Relaxed structures: Pm-3m SrTiO3(100) on Pnma CaZrO3(010)

2 cells of SrTiO3(100) on 1 of CaZrO3(010), with [01-1] along [001]; the film is strained by +4.5% and +1.0% in the plane and −1.3% along its normal. The learned potential PET-MAD placed the film on the substrate, for up to three pairs of terminations. DFT then relaxed up to 6 Å on each side of the interface, with the rest of the substrate held and the rest of the film rigid, and the same atoms of each slab alone.

The interface (10 Ca, 60 O, 10 Sr, 10 Ti and 10 Zr atoms), relaxed in r2SCAN+rVV10:
100
Lattice="5.572 0 0 0 5.7655 0 0 0 51.2" pbc="T T F"
O 3.847 1.101 6.88
O 4.512 3.982 6.878
Zr 5.446 0.007 7.303
Zr 2.91 2.891 7.303
O 1.19 1.575 7.659
O 1.596 4.459 7.659
Ca 2.647 0.253 9.099
Ca 0.138 3.135 9.1
O 3.409 2.646 9.216
O 4.949 5.529 9.216
O 1.104 1.714 10.739
O 1.682 4.597 10.739
Zr 2.782 2.864 11.223
Zr 0.004 5.747 11.224
O 3.882 1.151 11.667
O 4.475 4.034 11.667
O 0.597 0.239 13.213
Ca 5.497 2.581 13.213
O 2.189 3.122 13.213
Ca 2.861 5.464 13.213
O 3.882 1.151 14.758
O 4.475 4.034 14.758
Zr 0 0 15.212
Zr 2.786 2.883 15.212
O 1.096 1.732 15.666
O 1.69 4.615 15.666
Ca 2.711 0.302 17.212
O 3.383 2.644 17.212
Ca 0.075 3.185 17.212
O 4.975 5.527 17.212
O 1.096 1.732 18.757
O 1.69 4.615 18.757
Zr 0 0 19.212
Zr 2.786 2.883 19.212
O 3.882 1.151 19.666
O 4.475 4.034 19.666
O 0.614 0.245 21.205
Ca 5.486 2.582 21.225
O 2.172 3.128 21.205
Ca 2.871 5.465 21.224
O 3.888 1.161 22.761
O 4.47 4.043 22.763
Zr 2.757 2.875 23.189
Zr 0.028 5.758 23.189
O 1.046 1.778 23.642
O 1.738 4.661 23.642
O 3.279 2.641 25.202
O 5.077 5.525 25.202
Ca 2.745 0.268 25.283
Ca 0.039 3.151 25.281
O 1.202 1.473 26.805
O 1.582 4.356 26.804
Ti 5.504 0.122 27.036
Ti 2.851 3.005 27.035
O 4.046 1.193 27.276
O 4.31 4.076 27.275
O 2.592 2.748 28.958
Sr 0.016 2.875 29.024
O 0.192 5.628 28.958
Sr 2.764 5.758 29.024
O 4.226 1.333 30.821
O 4.129 4.216 30.822
Ti 0.019 0.034 30.875
Ti 2.759 2.917 30.875
O 1.418 1.278 30.953
O 1.365 4.16 30.954
O 2.784 2.782 32.805
Sr 5.57 2.782 32.805
Sr 2.784 5.665 32.805
O 5.57 5.665 32.805
O 1.391 1.341 34.731
O 4.177 1.341 34.731
Ti 2.784 2.782 34.731
O 1.391 4.224 34.731
O 4.177 4.224 34.731
Ti 5.57 5.665 34.731
O 2.784 2.782 36.657
Sr 5.57 2.782 36.657
Sr 2.784 5.665 36.657
O 5.57 5.665 36.657
O 1.391 1.341 38.583
O 4.177 1.341 38.583
Ti 2.784 2.782 38.583
O 1.391 4.224 38.583
O 4.177 4.224 38.583
Ti 5.57 5.665 38.583
Sr 5.57 2.844 40.429
Sr 2.784 5.726 40.429
O 2.785 2.743 40.488
O 5.571 5.626 40.488
O 1.372 1.338 42.419
O 4.196 1.338 42.418
O 1.41 4.221 42.418
O 4.158 4.221 42.419
Ti 5.568 0.039 42.47
Ti 2.782 2.921 42.47
Sr 2.784 0.06 44.099
Sr 5.57 2.942 44.099
O 2.785 2.7 44.332
O 5.571 5.583 44.332

The strained slab of Pm-3m SrTiO3(100) alone (30 O, 10 Sr and 10 Ti atoms), relaxed in r2SCAN+rVV10:
50
Lattice="5.572 0 0 0 5.7655 0 0 0 30.72" pbc="T T F"
O 1.365 1.256 6.732
O 4.2 1.256 6.732
O 1.414 4.139 6.732
O 4.151 4.139 6.732
Ti 5.568 0.061 6.805
Ti 2.782 2.944 6.805
Sr 2.782 0.014 8.503
Sr 5.568 2.897 8.503
O 2.783 2.713 8.621
O 5.569 5.596 8.621
O 1.379 1.288 10.55
O 4.186 1.288 10.55
O 1.4 4.171 10.55
O 4.165 4.171 10.55
Ti 5.568 0.052 10.56
Ti 2.782 2.934 10.56
O 2.782 2.78 12.465
Sr 5.568 2.78 12.465
Sr 2.782 5.663 12.465
O 5.568 5.663 12.465
O 1.389 1.339 14.391
O 4.175 1.339 14.391
Ti 2.782 2.78 14.391
O 1.389 4.222 14.391
O 4.175 4.222 14.391
Ti 5.568 5.663 14.391
O 2.782 2.78 16.317
Sr 5.568 2.78 16.317
Sr 2.782 5.663 16.317
O 5.568 5.663 16.317
O 1.389 1.339 18.243
O 4.175 1.339 18.243
Ti 2.782 2.78 18.243
O 1.389 4.222 18.243
O 4.175 4.222 18.243
Ti 5.568 5.663 18.243
O 2.783 2.741 20.149
Sr 5.568 2.842 20.089
O 5.569 5.624 20.149
Sr 2.782 5.724 20.089
Ti 5.566 0.037 22.13
O 1.37 1.336 22.079
O 4.194 1.336 22.079
Ti 2.78 2.92 22.13
O 1.408 4.219 22.079
O 4.156 4.219 22.079
Sr 2.782 0.058 23.76
Sr 5.568 2.941 23.76
O 2.783 2.698 23.993
O 5.569 5.581 23.993

The interface (10 Ca, 60 O, 10 Sr, 10 Ti and 10 Zr atoms), relaxed in r2SCAN+rVV10:
100
Lattice="5.572 0 0 0 5.7655 0 0 0 50.4" pbc="T T F"
O 3.321 2.58 6.55
O 5.037 5.459 6.55
Ca 2.929 0.346 6.729
Ca 5.432 3.229 6.73
O 1.045 1.763 8.07
O 1.741 4.645 8.068
Zr 0.021 0.01 8.486
Zr 2.767 2.892 8.486
O 3.823 1.065 8.909
O 4.538 3.946 8.906
O 0.596 0.247 10.528
Ca 5.514 2.579 10.534
O 2.19 3.131 10.528
Ca 2.843 5.461 10.534
O 3.882 1.151 12.058
O 4.475 4.034 12.058
Zr 0 0 12.512
Zr 2.786 2.883 12.512
O 1.096 1.732 12.966
O 1.69 4.615 12.966
Ca 2.711 0.302 14.512
O 3.383 2.644 14.512
Ca 0.075 3.185 14.512
O 4.975 5.527 14.512
O 1.096 1.732 16.057
O 1.69 4.615 16.057
Zr 0 0 16.511
Zr 2.786 2.883 16.511
O 3.882 1.151 16.965
O 4.475 4.034 16.965
O 0.597 0.239 18.511
Ca 5.497 2.581 18.511
O 2.189 3.122 18.511
Ca 2.861 5.464 18.511
O 3.889 1.151 20.044
O 4.47 4.033 20.044
Zr 2.781 2.874 20.504
Zr 0.005 5.757 20.504
O 1.093 1.728 20.983
O 1.693 4.611 20.982
Ca 2.718 0.287 22.548
O 3.376 2.635 22.496
Ca 0.067 3.17 22.548
O 4.981 5.516 22.496
O 1.094 1.719 24.137
O 1.69 4.602 24.139
Zr 5.529 0.005 24.483
Zr 2.827 2.887 24.483
O 3.824 1.084 24.813
O 4.53 3.968 24.817
O 0.261 0.071 26.584
O 2.523 2.948 26.584
Sr 5.555 2.7 26.663
Sr 2.802 5.582 26.659
O 4.12 1.42 28.399
O 4.236 4.303 28.396
Ti 2.751 2.696 28.491
Ti 0.032 5.58 28.491
O 1.38 1.465 28.628
O 1.403 4.348 28.624
O 5.494 0.016 30.418
O 2.862 2.904 30.417
Sr 5.554 2.797 30.451
Sr 2.801 5.675 30.451
O 1.391 1.42 32.332
O 4.177 1.42 32.332
Ti 2.784 2.862 32.332
O 1.391 4.303 32.332
O 4.177 4.303 32.332
Ti 5.57 5.744 32.332
O 2.784 2.862 34.258
Sr 5.57 2.862 34.258
Sr 2.784 5.744 34.258
O 5.57 5.744 34.258
O 1.391 1.42 36.184
O 4.177 1.42 36.184
Ti 2.784 2.862 36.184
O 1.391 4.303 36.184
O 4.177 4.303 36.184
Ti 5.57 5.744 36.184
O 2.784 2.862 38.11
Sr 5.57 2.862 38.11
Sr 2.784 5.744 38.11
O 5.57 5.744 38.11
O 1.432 1.436 40.022
O 4.215 1.386 40.025
Ti 2.658 2.879 40.009
O 1.429 4.269 40.025
O 4.218 4.318 40.022
Ti 5.444 5.761 40.009
O 2.822 2.823 41.95
O 0.036 5.705 41.95
Sr 2.744 0.072 42.066
Sr 5.53 2.955 42.066
Ti 5.567 0.145 43.767
O 4.203 1.342 43.837
Ti 2.781 3.028 43.767
O 1.417 4.225 43.837
O 1.375 1.347 43.855
O 4.161 4.23 43.855

The strained slab of Pm-3m SrTiO3(100) alone (30 O, 10 Sr and 10 Ti atoms), relaxed in r2SCAN+rVV10:
50
Lattice="5.572 0 0 0 5.7655 0 0 0 30.72" pbc="T T F"
O 2.747 2.783 6.718
O 0.033 5.667 6.718
Sr 2.765 0.122 6.957
Sr 0.014 3.004 6.957
Ti 5.569 0.106 8.585
O 4.198 1.422 8.62
Ti 2.784 2.989 8.585
O 4.154 4.305 8.62
O 1.377 1.409 8.653
O 1.403 4.291 8.652
Sr 2.782 0.037 10.627
O 2.794 2.826 10.562
Sr 5.568 2.919 10.626
O 5.557 5.709 10.562
O 1.39 1.42 12.473
O 4.176 1.42 12.473
Ti 2.783 2.861 12.473
O 1.39 4.302 12.473
O 4.176 4.302 12.473
Ti 5.569 5.744 12.473
O 2.783 2.861 14.399
Sr 5.569 2.861 14.399
Sr 2.783 5.744 14.399
O 5.569 5.744 14.399
O 1.39 1.42 16.325
O 4.176 1.42 16.325
Ti 2.783 2.861 16.325
O 1.39 4.302 16.325
O 4.176 4.302 16.325
Ti 5.569 5.744 16.325
O 2.783 2.861 18.251
Sr 5.569 2.861 18.251
Sr 2.783 5.744 18.251
O 5.569 5.744 18.251
O 1.43 1.435 20.162
O 4.213 1.385 20.166
Ti 2.656 2.878 20.15
O 1.428 4.268 20.166
O 4.216 4.317 20.162
Ti 5.442 5.761 20.15
O 2.82 2.822 22.091
O 0.034 5.705 22.091
Sr 2.743 0.072 22.207
Sr 5.529 2.954 22.207
Ti 5.565 0.144 23.908
Ti 2.779 3.027 23.908
O 1.373 1.347 23.996
O 4.201 1.341 23.977
O 1.415 4.224 23.977
O 4.159 4.23 23.996

The interface (10 Ca, 60 O, 10 Sr, 10 Ti and 10 Zr atoms), relaxed in r2SCAN+rVV10:
100
Lattice="5.572 0 0 0 5.7655 0 0 0 51.2" pbc="T T F"
O 3.321 2.58 6.804
O 5.037 5.459 6.804
Ca 2.929 0.346 6.983
Ca 5.432 3.229 6.984
O 1.045 1.763 8.324
O 1.741 4.645 8.322
Zr 0.021 0.01 8.739
Zr 2.767 2.892 8.739
O 3.823 1.065 9.163
O 4.538 3.946 9.16
O 0.596 0.247 10.782
Ca 5.514 2.579 10.787
O 2.19 3.131 10.782
Ca 2.843 5.461 10.788
O 3.882 1.151 12.312
O 4.475 4.034 12.312
Zr 0 0 12.766
Zr 2.786 2.883 12.766
O 1.096 1.732 13.22
O 1.69 4.615 13.22
Ca 2.711 0.302 14.766
O 3.383 2.644 14.766
Ca 0.075 3.185 14.766
O 4.975 5.527 14.766
O 1.096 1.732 16.311
O 1.69 4.615 16.311
Zr 0 0 16.765
Zr 2.786 2.883 16.765
O 3.882 1.151 17.219
O 4.475 4.034 17.219
O 0.597 0.239 18.765
Ca 5.497 2.581 18.765
O 2.189 3.122 18.765
Ca 2.861 5.464 18.765
O 4.505 4.02 20.312
O 3.913 1.155 20.369
Zr 2.777 2.844 20.762
Zr 0.052 5.73 20.753
O 1.767 4.667 21.026
O 1.105 1.739 21.319
Ca 0.002 3.107 22.801
O 3.274 3.134 22.761
O 5.154 5.413 22.752
Ca 2.867 5.58 22.802
O 1.449 4.372 24.301
O 3.989 1.246 24.458
Zr 2.819 2.836 24.788
Zr 5.548 5.732 24.797
O 1.196 1.59 25.113
O 4.228 4.23 25.271
O 5.442 0.088 27.002
O 2.647 2.942 26.994
O 2.666 0.042 27.245
Ti 1.119 1.702 27.171
Ti 3.913 4.572 27.181
O 5.469 2.939 27.383
O 1.291 1.439 29.049
Sr 3.96 1.658 29.016
Sr 1.188 4.56 29.017
O 4.007 4.37 29.06
O 2.627 0.04 31.007
O 5.393 0.054 30.961
Ti 1.224 1.675 30.974
O 2.619 2.926 30.969
O 5.427 2.929 30.966
Ti 4.003 4.561 30.982
O 1.233 1.531 32.895
Sr 4.019 1.531 32.895
Sr 1.233 4.413 32.895
O 4.019 4.413 32.895
O 2.626 0.089 34.821
O 5.412 0.089 34.821
Ti 1.233 1.531 34.821
O 2.626 2.972 34.821
O 5.412 2.972 34.821
Ti 4.019 4.413 34.821
O 1.233 1.531 36.747
Sr 4.019 1.531 36.747
Sr 1.233 4.413 36.747
O 4.019 4.413 36.747
O 2.626 0.089 38.673
O 5.412 0.089 38.673
Ti 1.233 1.531 38.673
O 2.626 2.972 38.673
O 5.412 2.972 38.673
Ti 4.019 4.413 38.673
Sr 4.019 1.592 40.519
Sr 1.233 4.475 40.519
O 1.234 1.491 40.578
O 4.02 4.374 40.578
O 2.645 0.086 42.508
O 5.393 0.086 42.509
O 2.607 2.969 42.509
O 5.431 2.969 42.508
Ti 1.231 1.67 42.56
Ti 4.017 4.553 42.56
Sr 4.019 1.691 44.189
Sr 1.233 4.574 44.189
O 1.234 1.448 44.422
O 4.02 4.331 44.422
